Relaxed surfaces of PbO (P4/ncc)

Miller indices refer to the conventional cell with roughly a = 8.8 Å, c = 11.4 Å. A slab's termination, or an adsorbate's site, needn't be the most stable one. Unless it was free, the lattice is the bulk crystal's, which may come from another functional.

A (001) slab (20 O and 20 Pb atoms), relaxed in r2SCAN+rVV10:
40
Lattice="8.7957 0 0 0 8.7957 0 0 0 22.8923" pbc="T T F"
Pb 4.398 0 7.091
Pb 7.946 1.81 7.22
Pb 2.588 3.548 7.22
Pb 6.208 5.247 7.22
Pb 0.85 6.985 7.22
O 6.138 0.905 8.308
O 3.492 1.74 8.308
O 5.303 7.055 8.308
O 2.658 7.89 8.308
O 0 0 8.385
O 4.398 4.398 8.385
O 0.885 2.649 8.501
O 7.047 3.513 8.501
O 1.749 5.282 8.501
O 7.911 6.146 8.501
Pb 1.799 0.83 9.577
Pb 5.227 2.599 9.577
Pb 3.568 6.197 9.577
Pb 6.997 7.966 9.577
Pb 0 4.398 9.723
Pb 4.398 0 13.169
Pb 0.83 1.799 13.315
Pb 6.197 3.568 13.315
Pb 2.599 5.227 13.315
Pb 7.966 6.997 13.315
O 2.649 0.885 14.392
O 5.282 1.749 14.392
O 3.513 7.047 14.392
O 6.146 7.911 14.392
O 0 0 14.508
O 4.398 4.398 14.508
O 7.89 2.658 14.585
O 1.74 3.492 14.585
O 7.055 5.303 14.585
O 0.905 6.138 14.585
Pb 6.985 0.85 15.673
Pb 3.548 2.588 15.673
Pb 5.247 6.208 15.673
Pb 1.81 7.946 15.673
Pb 0 4.398 15.802

A (001) slab (40 O and 40 Pb atoms), relaxed in r2SCAN+rVV10 with the first 40 atoms held:
80
Lattice="8.7957 0 0 0 8.7957 0 0 0 34.0461" pbc="T T F"
Pb 4.398 0 12.787
Pb 0.783 1.868 13.125
Pb 6.266 3.615 13.125
Pb 2.529 5.181 13.125
Pb 8.013 6.927 13.125
O 2.67 0.928 13.999
O 5.326 1.728 13.999
O 3.47 7.068 13.999
O 6.125 7.868 13.999
O 0 0 14.235
O 4.398 4.398 14.235
O 7.868 2.67 14.47
O 1.728 3.47 14.47
O 7.068 5.326 14.47
O 0.928 6.125 14.47
Pb 6.927 0.783 15.344
Pb 3.615 2.529 15.344
Pb 5.181 6.266 15.344
Pb 1.868 8.013 15.344
Pb 0 4.398 15.682
Pb 4.398 0 18.364
Pb 8.013 1.868 18.702
Pb 2.529 3.615 18.702
Pb 6.266 5.181 18.702
Pb 0.783 6.927 18.702
O 6.125 0.928 19.576
O 3.47 1.728 19.576
O 5.326 7.068 19.576
O 2.67 7.868 19.576
O 0 0 19.811
O 4.398 4.398 19.811
O 0.928 2.67 20.047
O 7.068 3.47 20.047
O 1.728 5.326 20.047
O 7.868 6.125 20.047
Pb 1.868 0.783 20.921
Pb 5.181 2.529 20.921
Pb 3.615 6.266 20.921
Pb 6.927 8.013 20.921
Pb 0 4.398 21.259
Pb 4.398 0 7.002
Pb 7.946 1.811 7.13
Pb 2.587 3.548 7.13
Pb 6.208 5.247 7.13
Pb 0.85 6.985 7.13
O 6.137 0.906 8.219
O 3.492 1.74 8.219
O 5.304 7.056 8.219
O 2.658 7.889 8.219
O 0 0 8.294
O 4.398 4.398 8.294
O 0.886 2.648 8.409
O 7.045 3.512 8.409
O 1.75 5.283 8.409
O 7.91 6.148 8.409
Pb 1.798 0.829 9.488
Pb 5.227 2.6 9.488
Pb 3.569 6.196 9.488
Pb 6.998 7.967 9.488
Pb 0 4.398 9.632
Pb 4.398 0 24.414
Pb 0.829 1.798 24.558
Pb 6.196 3.569 24.558
Pb 2.6 5.227 24.558
Pb 7.967 6.998 24.558
O 2.648 0.886 25.637
O 5.283 1.75 25.637
O 3.512 7.045 25.637
O 6.148 7.91 25.637
O 0 0 25.752
O 7.889 2.658 25.827
O 1.74 3.492 25.827
O 4.398 4.398 25.752
O 7.056 5.304 25.827
O 0.906 6.137 25.827
Pb 6.985 0.85 26.917
Pb 3.548 2.587 26.917
Pb 5.247 6.208 26.917
Pb 1.811 7.946 26.917
Pb 0 4.398 27.044
